Relaxed crystal structures

P2S8 (P1), relaxed in r2SCAN+D4:
{"group": "P1", "cell": {"a": 4.979, "b": 6.31, "c": 8.471, "alpha": 98.01, "beta": 92.24, "gamma": 112.14}, "sites": [["P", "1a", 0.5, 0.5, 0.5], ["P", "1a", 0.3439, 0.1984, 0.1912], ["S", "1a", 0.7205, 0.5241, 0.3006], ["S", "1a", 0.4638, 0.8211, 0.5588], ["S", "1a", 0.4402, 0.925, 0.1678], ["S", "1a", 0.1462, 0.2777, 0.0212], ["S", "1a", 0.468, 0.8465, 0.8096], ["S", "1a", 0.1411, 0.2034, 0.4218], ["S", "1a", 0.8303, 0.7718, 0.8463], ["S", "1a", 0.654, 0.4349, 0.7145]]}

P2S8 (P1), relaxed in r2SCAN:
{"group": "P1", "cell": {"a": 5.121, "b": 6.509, "c": 8.693, "alpha": 100.18, "beta": 92.02, "gamma": 112.01}, "sites": [["P", "1a", 0.5, 0.5, 0.5], ["P", "1a", 0.3499, 0.1973, 0.1924], ["S", "1a", 0.716, 0.5194, 0.3068], ["S", "1a", 0.4791, 0.8199, 0.5623], ["S", "1a", 0.446, 0.9326, 0.1669], ["S", "1a", 0.1583, 0.2711, 0.0273], ["S", "1a", 0.4807, 0.8524, 0.8072], ["S", "1a", 0.1503, 0.2107, 0.4182], ["S", "1a", 0.8251, 0.7706, 0.8436], ["S", "1a", 0.6415, 0.4397, 0.7109]]}

P2S8 (P1), relaxed in r2SCAN+D4:
{"group": "P1", "cell": {"a": 5.075, "b": 6.315, "c": 8.825, "alpha": 102.44, "beta": 84.53, "gamma": 114.38}, "sites": [["P", "1a", 0.5, 0.5, 0.5], ["P", "1a", 0.4025, 0.2037, 0.2023], ["S", "1a", 0.7825, 0.482, 0.3096], ["S", "1a", 0.4091, 0.7747, 0.5355], ["S", "1a", 0.4369, 0.8759, 0.1412], ["S", "1a", 0.2424, 0.2849, 0.0447], ["S", "1a", 0.4746, 0.8623, 0.8996], ["S", "1a", 0.173, 0.1612, 0.4158], ["S", "1a", 0.8139, 0.7691, 0.8268], ["S", "1a", 0.621, 0.4286, 0.7016]]}

P2S9 (P1), relaxed in r2SCAN+D4:
{"group": "P1", "cell": {"a": 5.598, "b": 6.403, "c": 8.774, "alpha": 99, "beta": 95.19, "gamma": 64.05}, "sites": [["P", "1a", 0.5, 0.5, 0.5], ["P", "1a", 0.5355, 0.221, 0.2049], ["S", "1a", 0.4029, 0.2249, 0.4414], ["S", "1a", 0.6267, 0.5356, 0.302], ["S", "1a", 0.8629, 0.9445, 0.1605], ["S", "1a", 0.2279, 0.33, 0.0677], ["S", "1a", 0.8208, 0.4305, 0.6543], ["S", "1a", 0.19, 0.8288, 0.5656], ["S", "1a", 0.6437, 0.4261, 0.853], ["S", "1a", 0.0828, 0.8306, 0.7888], ["S", "1a", 0.4215, 0.7786, 0.9199]]}

P2S8 (C2/c), relaxed in r2SCAN+D4:
{"group": "C2/c", "cell": {"a": 4.97, "b": 18.811, "c": 10.984, "beta": 84.42}, "sites": [["P", "4e", 0, 0.0517, 0.25], ["P", "4e", 0, 0.8972, 0.25], ["S", "8f", 0.1994, 0.9818, 0.3519], ["S", "8f", 0.7497, 0.8482, 0.3684], ["S", "8f", 0.7957, 0.1187, 0.3795], ["S", "8f", 0.7969, 0.2136, 0.2781]]}

P2S8 (Cc), relaxed in r2SCAN+D4:
{"group": "Cc", "cell": {"a": 18.844, "b": 4.985, "c": 11.803, "beta": 61.66}, "sites": [["P", "4a", 0.25, 0.9821, 0.25], ["P", "4a", 0.0929, 1.0219, 0.2628], ["S", "4a", 0.1525, 0.2124, 0.3658], ["S", "4a", 0.2033, 0.7687, 0.1532], ["S", "4a", 0.0018, 0.8183, 0.3878], ["S", "4a", 0.0863, 0.2628, 0.1379], ["S", "4a", 0.2841, 0.7906, 0.374], ["S", "4a", 0.3562, 0.1546, 0.1048], ["S", "4a", 0.4114, 0.7895, 0.2613], ["S", "4a", 0.422, 0.1831, 0.2052]]}

P2S8 (C2/c), relaxed in r2SCAN+D4:
{"group": "C2/c", "cell": {"a": 4.988, "b": 18.822, "c": 11.84, "beta": 64.05}, "sites": [["P", "4e", 0, 0.0088, 0.25], ["P", "4e", 0, 0.8543, 0.25], ["S", "8f", 0.1055, 0.9389, 0.3568], ["S", "8f", 0.6506, 0.8054, 0.3722], ["S", "8f", 0.6847, 0.0755, 0.3836], ["S", "8f", 0.7743, 0.1701, 0.2785]]}

P2S8 (C2/c), relaxed in r2SCAN+D4:
{"group": "C2/c", "cell": {"a": 4.981, "b": 18.832, "c": 10.338, "beta": 89.49}, "sites": [["P", "4e", 0, 0.8816, 0.25], ["P", "4e", 0, 0.7281, 0.25], ["S", "8f", 0.2155, 0.8125, 0.3603], ["S", "8f", 0.7645, 0.6797, 0.3717], ["S", "8f", 0.8167, 0.9493, 0.3852], ["S", "8f", 0.8015, 0.0445, 0.2782]]}

P2S8 (C2221), relaxed in r2SCAN+D4:
{"group": "C222_1", "cell": {"a": 4.935, "b": 18.823, "c": 10.996}, "sites": [["P", "4b", 0, 0.0142, 0.25], ["P", "4b", 0, 0.8598, 0.25], ["S", "8c", 0.2221, 0.9442, 0.3516], ["S", "8c", 0.7769, 0.8107, 0.3691], ["S", "8c", 0.8228, 0.0812, 0.3795], ["S", "8c", 0.8016, 0.1755, 0.2775]]}
